Crystal record: Pd6Ga8Al (R-3)

The starting structure is a guess, made by putting other elements into another crystal's structure, and relaxing or resizing it with learned potentials.

The geometry is from r2SCAN (our DFT code, 500 eV cutoff) under symmetry constraints. Single-point runs followed with the hybrid HSE06 (our DFT code). Values from PBEsol (our DFT code) follow a separate relaxation.

Computing times, on virtual CPUs of a shared AMD EPYC server
Method | k-points | One run
r2SCAN (our DFT code) | 5×5×5 | 70 s on 1 CPU
r2SCAN (VASP) | 5×5×5 | not given
PBEsol (our DFT code) | 5×5×5 | 58 s on 1 CPU
r2SCAN+SOC (our DFT code) | 5×5×5 | 1.7 min on 2 CPUs
HSE06 (our DFT code) | 5×5×5 | 58 s on 8 CPUs
HISS (our DFT code) | 5×5×5 | 67 s on 8 CPUs
One run is the wall time to compute the 15-atom cell from scratch, at fixed geometry with those k-points, plus any analysis of its bands, orbitals and charges, which differs between methods.

HSE06 tends to make a metal's bands too wide and its moments too large, so a GGA is often nearer to measurement. The density of states is a broadened average over interpolated bands, and can be 20% or more from the value at the Fermi level itself.

Property | Method and value
Formation energy (eV/atom) | r2SCAN gives −0.576, PBEsol gives −0.590
Volume per atom (Å³) | r2SCAN gives 16.12, PBEsol gives 15.97
Bulk modulus (GPa) | PBEsol gives 124
Density of states within 0.4 eV of E_F (states/eV per atom) | r2SCAN gives 0.25, HSE06 gives 0.21, PBEsol gives 0.26
Shear modulus (GPa) | PBEsol gives 42
Debye temperature from elasticity (K) | PBEsol gives 296

It has no band gap in r2SCAN, and the states at the Fermi level are mainly Ga p and Pd d. It has none in HSE06 or HISS either.

At 0 K, PBEsol finds no imaginary vibration at the zone centre.

The crystal is trigonal (R-3). Its primitive cell in POSCAR format:
Pd6Ga8Al
1.0
3.6742 2.1213 5.169
-3.6742 2.1213 5.169
0 -4.2426 5.169
Al Ga Pd
1 8 6
Direct
0 0 0
0.333 0.333 0.333
0.667 0.667 0.667
0.1222 0.7912 0.4474
0.8778 0.2088 0.5526
0.4474 0.1222 0.7912
0.5526 0.8778 0.2088
0.7912 0.4474 0.1222
0.2088 0.5526 0.8778
0.0503 0.3829 0.718
0.9497 0.6171 0.282
0.718 0.0503 0.3829
0.282 0.9497 0.6171
0.3829 0.718 0.0503
0.6171 0.282 0.9497